Relaxed structures: Fm-3m VN(100) on Fm-3m KI(110)

12 cells of VN(100) on 3 of KI(110), with [010] along [1-1-2]; the film is strained by +4.8% and −1.2% in the plane and −0.6% along its normal. The learned potential PET-MAD placed the film on the substrate, for up to three pairs of terminations. DFT then relaxed up to 6 Å on each side of the interface, with the rest of the substrate held and the rest of the film rigid, and the same atoms of each slab alone.

The interface (24 I, 24 K, 72 N and 72 V atoms), relaxed in r2SCAN+rVV10:
192
Lattice="4.9589 7.0129 0 -9.9177 7.0129 0 0 0 44.8" pbc="T T F"
I -7.434 7.013 7.16
I -2.475 7.013 7.16
I 2.484 7.013 7.16
K -2.479 3.503 7.272
K -7.438 10.516 7.272
K -2.479 10.516 7.272
I -4.959 3.509 9.623
I 0 3.509 9.623
K -9.914 7.014 9.581
K -4.955 7.014 9.581
K 0.004 7.014 9.581
I -4.959 10.521 9.623
K -2.479 3.506 12.099
K 2.479 3.506 12.099
I -7.438 7.013 12.099
I -2.479 7.013 12.099
I 2.479 7.013 12.099
K -2.479 10.519 12.099
K 0 0 14.579
I -4.959 3.506 14.579
I 0 3.506 14.579
K -4.959 7.013 14.579
K 0 7.013 14.579
I -4.959 10.519 14.579
K -2.479 3.506 17.058
K 2.479 3.506 17.058
I -7.438 7.013 17.058
I -2.479 7.013 17.058
I 2.479 7.013 17.058
K -2.479 10.519 17.058
K 0 0 19.538
I -4.959 3.506 19.538
I 0 3.506 19.538
K -4.959 7.013 19.538
K 0 7.013 19.538
I -4.959 10.519 19.538
K -2.481 3.544 21.988
K 2.483 3.514 21.956
I 2.483 7.038 22.007
I -2.464 7.075 22.021
I -7.421 7.012 22.065
K -2.481 10.557 22.117
I 0.034 3.571 24.274
K -0.032 0.087 24.441
K 0.014 7.02 24.423
I -4.844 3.628 24.495
K -4.867 7.099 24.477
I -5.127 10.492 24.5
N 0.16 0.461 27.328
N -3.591 5.726 27.348
N -0.7 6.197 27.321
N -2.941 2.757 27.428
N 2.142 6.709 27.38
N -6.799 7.835 27.374
N -3.789 8.685 27.404
N -0.9 9.114 27.401
N -7.219 10.813 27.441
N -0.157 3.36 27.548
N -6.426 4.976 27.461
N -4.315 11.595 27.49
V -4.531 3.881 27.59
V -1.977 4.589 27.643
V -5.28 9.927 27.572
V -1.24 1.829 27.652
V 0.944 4.981 27.658
V 3.67 5.537 27.674
V -8.206 6.271 27.665
V -5.359 6.532 27.68
V -2.217 7.562 27.673
V 0.51 7.748 27.683
V -8.314 9.049 27.665
V -2.471 10.296 27.66
V 0.333 0.52 29.43
V -3.606 5.47 29.428
N -1.45 1.496 29.525
V -3.02 2.809 29.509
N -4.786 3.792 29.527
N -1.813 4.515 29.548
N 1.034 4.976 29.55
V -6.321 5.12 29.538
N -8.086 6.157 29.541
V -0.51 6.301 29.452
V 2.221 6.668 29.519
N -2.309 7.327 29.545
V -6.894 7.853 29.487
V -3.903 8.656 29.505
V -1.134 9.015 29.457
N -5.617 9.659 29.515
V -7.066 11.025 29.453
V -4.45 11.369 29.488
N 1.532 2.2 29.58
V -0.241 3.182 29.574
N 3.998 5.735 29.581
N -5.118 6.843 29.56
N 0.668 8.013 29.566
N -2.665 10.355 29.568
N 0.296 0.466 31.53
N 2.772 3.98 31.537
N -3.491 5.615 31.529
N -0.548 6.285 31.537
V -1.454 1.47 31.611
N -3.028 2.779 31.559
N -0.205 3.3 31.589
V -4.754 3.866 31.592
V 1.09 5.034 31.6
N -6.315 5.144 31.561
V -8.026 6.221 31.586
N 2.281 6.798 31.556
V -2.306 7.347 31.602
N -6.788 7.979 31.558
N -3.876 8.658 31.552
N -1.034 9.146 31.552
V -5.631 9.732 31.613
N -4.322 11.489 31.56
V 1.592 2.334 31.66
V -1.722 4.666 31.659
V 4.091 5.845 31.668
V -4.978 6.961 31.653
V 0.739 8.158 31.66
V -2.539 10.515 31.669
V 0.145 0.267 33.582
N -1.508 1.436 33.582
N 1.384 2.02 33.582
V -3.161 2.605 33.582
V -0.268 3.189 33.582
N -4.814 3.774 33.582
V 2.624 3.774 33.582
N -1.921 4.358 33.582
V -6.467 4.942 33.582
N 0.971 4.942 33.582
V -3.574 5.527 33.582
N 3.864 5.527 33.582
N -8.12 6.111 33.582
V -0.682 6.111 33.582
N -5.227 6.696 33.582
V 2.211 6.696 33.582
N -2.335 7.28 33.582
V -6.88 7.864 33.582
N 0.558 7.864 33.582
V -3.988 8.449 33.582
V -1.095 9.033 33.582
N -5.64 9.618 33.582
N -2.748 10.202 33.582
V -4.401 11.371 33.582
N 0.237 0.392 35.596
N -3.069 2.729 35.596
N -0.177 3.314 35.596
N 2.716 3.898 35.596
N -6.375 5.067 35.596
N -3.482 5.652 35.596
N -0.59 6.236 35.596
N 2.303 6.82 35.596
N -6.788 7.989 35.596
N -3.896 8.573 35.596
N -1.003 9.158 35.596
N -4.309 11.495 35.596
V -1.389 1.601 35.674
V 1.504 2.185 35.674
V -4.695 3.939 35.674
V -1.802 4.523 35.674
V 1.09 5.107 35.674
V 3.983 5.692 35.674
V -8.001 6.276 35.674
V -5.108 6.861 35.674
V -2.216 7.445 35.674
V 0.677 8.029 35.674
V -5.521 9.783 35.674
V -2.629 10.367 35.674
V 0.092 0.19 37.478
V -3.214 2.528 37.478
V -0.321 3.112 37.478
V 2.572 3.697 37.478
V -6.52 4.865 37.478
V -3.627 5.45 37.478
V -0.734 6.034 37.478
V 2.158 6.619 37.478
V -6.933 7.788 37.478
V -4.04 8.372 37.478
V -1.148 8.956 37.478
V -4.453 11.294 37.478
N -1.512 1.422 37.709
N 1.381 2.007 37.709
N -4.818 3.76 37.709
N -1.925 4.344 37.709
N 0.967 4.929 37.709
N 3.86 5.513 37.709
N -8.124 6.098 37.709
N -5.231 6.682 37.709
N -2.339 7.266 37.709
N 0.554 7.851 37.709
N -5.644 9.604 37.709
N -2.752 10.188 37.709

The strained slab of Fm-3m VN(100) alone (72 N and 72 V atoms), relaxed in r2SCAN+rVV10:
144
Lattice="4.9589 7.0129 0 -9.9177 7.0129 0 0 0 24" pbc="T T F"
N 2.594 3.91 6.766
N -3.372 5.606 6.787
N -9.604 7.277 6.767
N -1.058 9.229 6.786
N -3.14 2.672 6.869
N -0.318 3.173 6.861
N -6.32 5.214 6.881
N -0.445 6.318 6.879
N 2.376 6.854 6.857
N -6.757 8.051 6.859
N -3.902 8.47 6.87
N -4.37 11.297 6.861
V -1.303 1.376 7.071
V 1.311 2.066 7.104
V -4.726 4.097 7.115
V -2.003 4.195 7.072
V 1.236 5.317 7.078
V -7.825 6.465 7.079
V -4.956 6.784 7.09
V -2.03 7.448 7.115
V 0.58 8.128 7.09
V -5.737 9.771 7.071
V -2.844 10.049 7.072
V -5.957 12.465 7.104
V 0.353 0.549 8.841
V 2.851 4.042 8.84
V -3.607 5.451 8.85
V -1.126 8.957 8.85
V 2.264 6.693 8.934
V -6.87 7.893 8.936
N -1.453 1.489 8.957
N 1.54 2.237 9.013
V -3.03 2.8 8.955
V -0.253 3.164 8.967
N -4.805 3.78 8.991
N -1.801 4.498 8.97
N 1.058 5 8.958
V -6.366 5.086 9.023
N 4.045 5.724 9.013
N -8.065 6.19 8.959
V -0.549 6.234 9.02
N -5.12 6.822 8.993
N -2.301 7.27 8.991
N 0.671 7.987 8.992
V -3.816 8.617 8.956
N -5.579 9.665 8.958
N -2.626 10.342 8.969
V -4.401 11.355 8.965
N 0.318 0.501 10.946
N 2.815 3.994 10.945
V -1.35 1.528 11.034
N -2.981 2.774 10.985
N -0.174 3.311 10.998
V -4.73 3.773 11.02
V 1.111 4.968 11.045
N -6.334 5.108 11.018
N -3.501 5.6 10.957
V -8.116 6.224 11.045
N -0.537 6.272 11.017
N 2.309 6.821 11.001
V -2.329 7.338 11.019
N -6.765 7.976 11.001
N -3.86 8.653 10.985
N -1.022 9.106 10.957
V -5.583 9.776 11.035
N -4.29 11.477 10.997
V 1.634 2.345 11.09
V -1.745 4.639 11.066
V 4.119 5.849 11.091
V -4.945 6.963 11.101
V 0.747 8.199 11.101
V -2.517 10.441 11.064
V 0.171 0.272 13.012
N -1.482 1.44 13.012
N 1.411 2.025 13.012
V -3.135 2.609 13.012
V -0.242 3.194 13.012
N -4.788 3.778 13.012
V 2.65 3.778 13.012
N -1.895 4.363 13.012
V -6.441 4.947 13.012
N 0.997 4.947 13.012
V -3.548 5.531 13.012
N 3.89 5.531 13.012
N -8.094 6.116 13.012
V -0.656 6.116 13.012
N -5.201 6.7 13.012
V 2.237 6.7 13.012
N -2.308 7.285 13.012
V -6.854 7.869 13.012
N 0.584 7.869 13.012
V -3.961 8.453 13.012
V -1.069 9.038 13.012
N -5.614 9.622 13.012
N -2.722 10.207 13.012
V -4.375 11.375 13.012
N 0.263 0.396 15.026
N -3.043 2.734 15.026
N -0.15 3.318 15.026
N 2.742 3.903 15.026
N -6.349 5.072 15.026
N -3.456 5.656 15.026
N -0.564 6.24 15.026
N 2.329 6.825 15.026
N -6.762 7.994 15.026
N -3.869 8.578 15.026
N -0.977 9.162 15.026
N -4.283 11.5 15.026
V -1.363 1.606 15.104
V 1.53 2.19 15.104
V -4.669 3.943 15.104
V -1.776 4.528 15.104
V 1.117 5.112 15.104
V 4.009 5.696 15.104
V -7.975 6.281 15.104
V -5.082 6.865 15.104
V -2.189 7.45 15.104
V 0.703 8.034 15.104
V -5.495 9.787 15.104
V -2.603 10.372 15.104
V 0.118 0.195 16.908
V -3.188 2.533 16.908
V -0.295 3.117 16.908
V 2.598 3.701 16.908
V -6.493 4.87 16.908
V -3.601 5.455 16.908
V -0.708 6.039 16.908
V 2.185 6.623 16.908
V -6.907 7.792 16.908
V -4.014 8.377 16.908
V -1.121 8.961 16.908
V -4.427 11.299 16.908
N -1.486 1.427 17.139
N 1.407 2.011 17.139
N -4.792 3.765 17.139
N -1.899 4.349 17.139
N 0.993 4.933 17.139
N 3.886 5.518 17.139
N -8.098 6.102 17.139
N -5.205 6.687 17.139
N -2.312 7.271 17.139
N 0.58 7.856 17.139
N -5.618 9.609 17.139
N -2.726 10.193 17.139
